Relaxed crystal structures

BaAuGe (P-6m2), relaxed in r2SCAN:
{"group": "P-6m2", "cell": {"a": 4.47, "c": 4.897}, "sites": [["Ba", "1a", 0, 0, 0], ["Au", "1d", "1/3", "2/3", 0.5], ["Ge", "1f", "2/3", "1/3", 0.5]]}

BaAu3Ge (P4mm), relaxed in r2SCAN:
{"group": "P4mm", "cell": {"a": 4.708, "c": 5.317}, "sites": [["Ba", "1a", 0, 0, 0], ["Au", "2c", 0.5, 0, 0.5093], ["Au", "1b", 0.5, 0.5, 0.1927], ["Ge", "1b", 0.5, 0.5, 0.7173]]}

KAu3Ge (P4mm), relaxed in PBE:
{"group": "P4mm", "cell": {"a": 4.845, "c": 5.131}, "sites": [["K", "1a", 0, 0, 0], ["Au", "2c", 0.5, 0, 0.503], ["Au", "1b", 0.5, 0.5, 0.1739], ["Ge", "1b", 0.5, 0.5, 0.6876]]}

CsAu3Ge (P4mm), relaxed in r2SCAN:
{"group": "P4mm", "cell": {"a": 4.967, "c": 5.109}, "sites": [["Cs", "1a", 0, 0, 0], ["Au", "2c", 0.5, 0, 0.5023], ["Au", "1b", 0.5, 0.5, 0.1568], ["Ge", "1b", 0.5, 0.5, 0.6608]]}

Au3TlGe (P4mm), relaxed in PBE:
{"group": "P4mm", "cell": {"a": 4.744, "c": 5.161}, "sites": [["Tl", "1a", 0, 0, 0], ["Au", "2c", 0.5, 0, 0.4815], ["Au", "1b", 0.5, 0.5, 0.1546], ["Ge", "1b", 0.5, 0.5, 0.6768]]}

Au3TlGe (P4mm), relaxed in r2SCAN:
{"group": "P4mm", "cell": {"a": 4.713, "c": 5.066}, "sites": [["Tl", "1a", 0, 0, 0], ["Au", "2c", 0.5, 0, 0.4805], ["Au", "1b", 0.5, 0.5, 0.1507], ["Ge", "1b", 0.5, 0.5, 0.6711]]}

Au3PbGe (P4mm), relaxed in PBE:
{"group": "P4mm", "cell": {"a": 4.358, "c": 5.805}, "sites": [["Pb", "1a", 0, 0, 0], ["Au", "2c", 0.5, 0, 0.4702], ["Au", "1b", 0.5, 0.5, 0.1437], ["Ge", "1b", 0.5, 0.5, 0.7129]]}

Au3TlGe (Amm2), relaxed in r2SCAN:
{"group": "Amm2", "cell": {"a": 4.583, "b": 9.662, "c": 10.093}, "sites": [["Au", "2a", 0, 0, 0.0184], ["Au", "2a", 0, 0, 0.5], ["Au", "4d", 0, 0.2388, 0.6683], ["Au", "4e", 0.5, 0.1712, 0.9875], ["Tl", "2b", 0.5, 0, 0.2701], ["Tl", "2b", 0.5, 0, 0.7147], ["Ge", "4d", 0, 0.2448, 0.4099]]}

SrAu3Ge (P4mm), relaxed in PBE:
{"group": "P4mm", "cell": {"a": 4.581, "c": 5.447}, "sites": [["Sr", "1a", 0, 0, 0], ["Au", "2c", 0.5, 0, 0.5073], ["Au", "1b", 0.5, 0.5, 0.188], ["Ge", "1b", 0.5, 0.5, 0.7326]]}

SrAu3Ge (P4mm), relaxed in r2SCAN:
{"group": "P4mm", "cell": {"a": 4.531, "c": 5.397}, "sites": [["Sr", "1a", 0, 0, 0], ["Au", "2c", 0.5, 0, 0.5097], ["Au", "1b", 0.5, 0.5, 0.1916], ["Ge", "1b", 0.5, 0.5, 0.7365]]}

SrAu3Ge (I4mm), relaxed in r2SCAN:
{"group": "I4mm", "cell": {"a": 4.694, "c": 10.11}, "sites": [["Sr", "2a", 0, 0, 0], ["Au", "4b", 0, 0.5, 0.2572], ["Ge", "2a", 0, 0, 0.3557], ["Au", "2a", 0, 0, 0.601]]}

BaAu3Ge (I4mm), relaxed in PBE:
{"group": "I4mm", "cell": {"a": 4.842, "c": 10.288}, "sites": [["Ba", "2a", 0, 0, 0], ["Au", "4b", 0, 0.5, 0.2581], ["Ge", "2a", 0, 0, 0.353], ["Au", "2a", 0, 0, 0.6031]]}
